Relaxed structures: Fm-3m Au(100) on P21/c La2SiO5(010)

15 cells of Au(100) on 2 of La2SiO5(010), with [01-2] along [100]; the film is strained by +1.0% and −3.7% in the plane and +2.0% along its normal. The learned potential PET-MAD placed the film on the substrate, for up to three pairs of terminations. DFT then relaxed up to 6 Å on each side of the interface, with the rest of the substrate held and the rest of the film rigid, and the same atoms of each slab alone.

The interface (Au90La40O100Si20), relaxed in r2SCAN+rVV10:
250
Lattice="-2.962 8.7938 0 -14.0234 0 0 0 0 44.8" pbc="T T F"
O -14.304 3.738 6.911
O -7.292 3.738 6.911
O -14.206 1.078 7.698
O -7.194 1.078 7.698
O -12.997 7.808 7.707
O -5.986 7.808 7.707
La -15.125 8.633 7.755
La -8.114 8.633 7.755
La -13.105 5.48 7.958
La -6.093 5.48 7.958
Si -14.403 2.646 8.065
Si -7.391 2.646 8.065
O -15.271 6.298 8.143
O -8.259 6.298 8.143
O -10.758 5.423 8.495
O -3.746 5.423 8.495
O -8.732 2.623 9.064
O -1.72 2.623 9.064
O -13.217 3.132 9.123
O -6.206 3.132 9.123
Si -9.469 6.111 9.213
Si -2.457 6.111 9.213
La -8.865 0.142 9.39
La -1.853 0.142 9.39
O -11.228 0.94 9.511
O -4.216 0.94 9.511
O -9.674 7.703 9.625
O -2.663 7.703 9.625
La -10.927 3.392 9.904
La -3.915 3.392 9.904
O -9.116 5.214 10.513
O -2.104 5.214 10.513
O -12.694 5.254 10.549
O -5.683 5.254 10.549
La -14.498 3.397 11.27
La -7.487 3.397 11.27
O -7.677 0.999 11.432
O -0.666 0.999 11.432
O -13.076 7.767 11.407
O -6.064 7.767 11.407
La -12.448 0.075 11.455
La -5.437 0.075 11.455
Si -12.902 6.204 11.828
Si -5.89 6.204 11.828
O -12.306 2.571 11.883
O -5.294 2.571 11.883
O -9.832 3.191 12.147
O -2.82 3.191 12.147
O -14.154 5.59 12.687
O -7.142 5.59 12.687
O -11.675 6.218 12.937
O -4.664 6.218 12.937
Si -11.109 2.626 12.991
Si -4.097 2.626 12.991
La -11.579 8.693 13.341
La -4.567 8.693 13.341
O -10.912 1.05 13.4
O -3.9 1.05 13.4
O -16.326 7.8 13.354
O -9.314 7.8 13.354
La -9.478 5.372 13.561
La -2.466 5.372 13.561
O -14.853 3.582 14.301
O -11.347 3.582 14.262
O -7.841 3.582 14.301
O -4.335 3.582 14.262
La -12.984 5.372 15.002
La -5.972 5.372 15.002
O -7.406 1.05 15.163
O -0.394 1.05 15.163
O -12.82 7.8 15.209
O -5.808 7.8 15.209
La -15.085 8.693 15.222
La -8.073 8.693 15.222
Si -14.614 2.626 15.572
Si -7.603 2.626 15.572
O -15.181 6.218 15.626
O -8.17 6.218 15.626
O -10.648 5.59 15.876
O -3.637 5.59 15.876
O -13.349 3.204 16.438
O -6.337 3.204 16.438
O -8.816 2.575 16.688
O -1.804 2.575 16.688
Si -9.383 6.167 16.742
Si -2.371 6.167 16.742
La -8.912 0.101 17.092
La -1.9 0.101 17.092
O -11.177 0.994 17.105
O -4.165 0.994 17.105
O -16.591 7.744 17.15
O -9.579 7.744 17.15
La -11.013 3.422 17.311
La -4.002 3.422 17.311
O -9.144 5.212 18.013
O -2.132 5.212 18.013
O -12.65 5.212 18.052
O -5.638 5.212 18.052
La -14.519 3.422 18.753
La -7.508 3.422 18.753
O -13.085 7.744 18.914
O -6.074 7.744 18.914
La -12.418 0.101 18.973
La -5.406 0.101 18.973
O -7.671 0.994 18.959
O -0.659 0.994 18.959
Si -12.888 6.167 19.323
Si -5.877 6.167 19.323
O -12.322 2.575 19.377
O -5.31 2.575 19.377
O -9.843 3.204 19.627
O -2.831 3.204 19.627
O -14.171 5.61 20.166
O -7.162 5.614 20.163
O -11.688 6.218 20.438
O -4.677 6.216 20.437
Si -11.1 2.599 20.49
Si -4.088 2.598 20.489
O -10.918 1.032 20.915
O -3.907 1.032 20.921
O -16.342 7.784 20.862
O -9.33 7.787 20.867
La -11.558 8.718 20.863
La -4.546 8.715 20.861
La -9.501 5.376 21.037
La -2.485 5.378 21.034
O -14.829 3.561 21.731
O -7.809 3.564 21.718
O -11.305 3.558 21.766
O -4.291 3.554 21.77
La -13.047 5.376 22.405
La -6.043 5.381 22.397
O -14.297 1.079 22.67
O -7.274 1.086 22.67
O -12.775 7.813 22.788
O -5.777 7.817 22.789
La -15.104 8.641 22.859
La -8.101 8.642 22.868
Si -7.532 2.678 23.045
Si -14.541 2.671 23.052
O -15.261 6.161 23.179
O -8.261 6.179 23.165
O -10.783 5.594 23.341
O -3.77 5.629 23.302
O -13.28 3.366 23.82
O -6.278 3.38 23.82
O -8.815 2.515 24.027
O -1.792 2.511 24.051
Si -9.52 6.139 24.237
Si -2.519 6.158 24.223
La -3.958 3.27 24.441
O -11.046 1.004 24.514
La -10.973 3.268 24.482
La -8.867 0.183 24.555
La -1.851 0.171 24.553
O -4.039 0.993 24.554
O -9.736 7.684 24.686
O -2.69 7.706 24.667
O -9.331 5.018 25.378
O -2.465 5.039 25.383
Au -12.823 1.972 27.335
Au -7.22 1.952 27.345
Au -12.85 4.835 27.264
Au -10.108 7.85 27.348
Au -15.739 7.89 27.318
Au -10.019 1.808 27.408
Au -4.416 1.869 27.379
Au -1.602 1.872 27.419
Au -10.1 4.82 27.425
Au -4.502 4.817 27.432
Au -15.599 4.865 27.363
Au -7.235 4.85 27.353
Au -12.939 7.682 27.351
Au -7.293 7.753 27.364
Au -4.529 7.713 27.474
Au -14.257 3.42 29.42
Au -11.439 3.388 29.432
Au -8.64 3.368 29.445
Au -3.028 3.387 29.442
Au -14.323 6.291 29.431
Au -11.49 6.3 29.433
Au -8.7 6.303 29.436
Au -11.409 0.411 29.452
Au -8.585 0.416 29.453
Au -5.789 0.411 29.451
Au -2.992 0.449 29.493
Au -0.166 0.455 29.465
Au -5.845 3.334 29.461
Au -5.911 6.278 29.501
Au -3.068 6.308 29.461
Au -12.824 1.943 31.517
Au -10.028 1.885 31.54
Au -7.224 1.897 31.546
Au -1.6 1.914 31.55
Au -12.876 4.848 31.544
Au -12.938 7.747 31.528
Au -4.518 7.765 31.549
Au -4.417 1.906 31.553
Au -10.073 4.824 31.552
Au -7.279 4.829 31.555
Au -4.463 4.825 31.552
Au -1.662 4.838 31.558
Au -15.737 7.778 31.57
Au -10.133 7.755 31.56
Au -7.331 7.763 31.563
Au -11.402 0.438 33.645
Au -8.597 0.438 33.645
Au -5.793 0.438 33.645
Au -2.988 0.438 33.645
Au -0.183 0.438 33.645
Au -14.259 3.369 33.645
Au -11.454 3.369 33.645
Au -8.65 3.369 33.645
Au -5.845 3.369 33.645
Au -3.04 3.369 33.645
Au -14.312 6.3 33.645
Au -11.507 6.3 33.645
Au -8.702 6.3 33.645
Au -5.898 6.3 33.645
Au -3.093 6.3 33.645
Au -12.834 1.897 35.757
Au -10.03 1.897 35.757
Au -7.225 1.897 35.757
Au -4.42 1.897 35.757
Au -1.615 1.897 35.757
Au -12.887 4.828 35.757
Au -10.082 4.828 35.757
Au -7.277 4.828 35.757
Au -4.473 4.828 35.757
Au -1.668 4.828 35.757
Au -15.744 7.759 35.757
Au -12.939 7.759 35.757
Au -10.134 7.759 35.757
Au -7.33 7.759 35.757
Au -4.525 7.759 35.757
Au -11.404 0.433 37.852
Au -8.599 0.433 37.852
Au -5.795 0.433 37.852
Au -2.99 0.433 37.852
Au -0.185 0.433 37.852
Au -14.261 3.364 37.852
Au -11.456 3.364 37.852
Au -8.652 3.364 37.852
Au -5.847 3.364 37.852
Au -3.042 3.364 37.852
Au -14.314 6.295 37.852
Au -11.509 6.295 37.852
Au -8.704 6.295 37.852
Au -5.9 6.295 37.852
Au -3.095 6.295 37.852

The strained slab of Fm-3m Au(100) alone (Au90), relaxed in r2SCAN+rVV10:
90
Lattice="-2.962 8.7938 0 -14.0234 0 0 0 0 24" pbc="T T F"
Au -12.822 1.916 6.791
Au -10.018 1.906 6.792
Au -7.213 1.916 6.792
Au -4.409 1.911 6.792
Au -1.604 1.912 6.793
Au -12.875 4.843 6.792
Au -10.07 4.843 6.793
Au -7.265 4.846 6.791
Au -4.46 4.843 6.791
Au -1.656 4.848 6.793
Au -15.731 7.781 6.792
Au -12.927 7.771 6.791
Au -10.122 7.779 6.793
Au -7.318 7.775 6.792
Au -4.513 7.774 6.791
Au -11.398 0.448 8.858
Au -8.594 0.447 8.857
Au -5.789 0.448 8.857
Au -2.984 0.447 8.856
Au -0.18 0.449 8.856
Au -14.256 3.379 8.857
Au -11.45 3.378 8.857
Au -8.646 3.377 8.855
Au -5.841 3.38 8.857
Au -3.036 3.379 8.855
Au -14.307 6.311 8.857
Au -11.502 6.31 8.856
Au -8.698 6.31 8.855
Au -5.893 6.31 8.856
Au -3.089 6.312 8.855
Au -12.832 1.916 10.953
Au -10.027 1.916 10.952
Au -7.222 1.916 10.952
Au -4.418 1.915 10.951
Au -1.614 1.916 10.952
Au -12.884 4.847 10.951
Au -10.079 4.847 10.951
Au -7.275 4.846 10.951
Au -4.47 4.847 10.951
Au -1.666 4.848 10.951
Au -15.741 7.778 10.951
Au -12.936 7.778 10.953
Au -10.131 7.777 10.951
Au -7.327 7.777 10.951
Au -4.523 7.778 10.952
Au -11.406 0.451 13.05
Au -8.601 0.451 13.05
Au -5.797 0.451 13.05
Au -2.992 0.451 13.05
Au -0.188 0.451 13.05
Au -14.263 3.382 13.05
Au -11.459 3.382 13.05
Au -8.654 3.382 13.05
Au -5.849 3.382 13.05
Au -3.045 3.382 13.05
Au -14.316 6.313 13.05
Au -11.511 6.313 13.05
Au -8.706 6.313 13.05
Au -5.902 6.313 13.05
Au -3.097 6.313 13.05
Au -12.838 1.91 15.163
Au -10.034 1.91 15.163
Au -7.229 1.91 15.163
Au -4.424 1.91 15.163
Au -1.62 1.91 15.163
Au -12.891 4.841 15.163
Au -10.086 4.841 15.163
Au -7.281 4.841 15.163
Au -4.477 4.841 15.163
Au -1.672 4.841 15.163
Au -15.748 7.772 15.163
Au -12.943 7.772 15.163
Au -10.139 7.772 15.163
Au -7.334 7.772 15.163
Au -4.529 7.772 15.163
Au -11.408 0.446 17.257
Au -8.604 0.446 17.257
Au -5.799 0.446 17.257
Au -2.994 0.446 17.257
Au -0.19 0.446 17.257
Au -14.265 3.377 17.257
Au -11.461 3.377 17.257
Au -8.656 3.377 17.257
Au -5.851 3.377 17.257
Au -3.047 3.377 17.257
Au -14.318 6.308 17.257
Au -11.513 6.308 17.257
Au -8.708 6.308 17.257
Au -5.904 6.308 17.257
Au -3.099 6.308 17.257
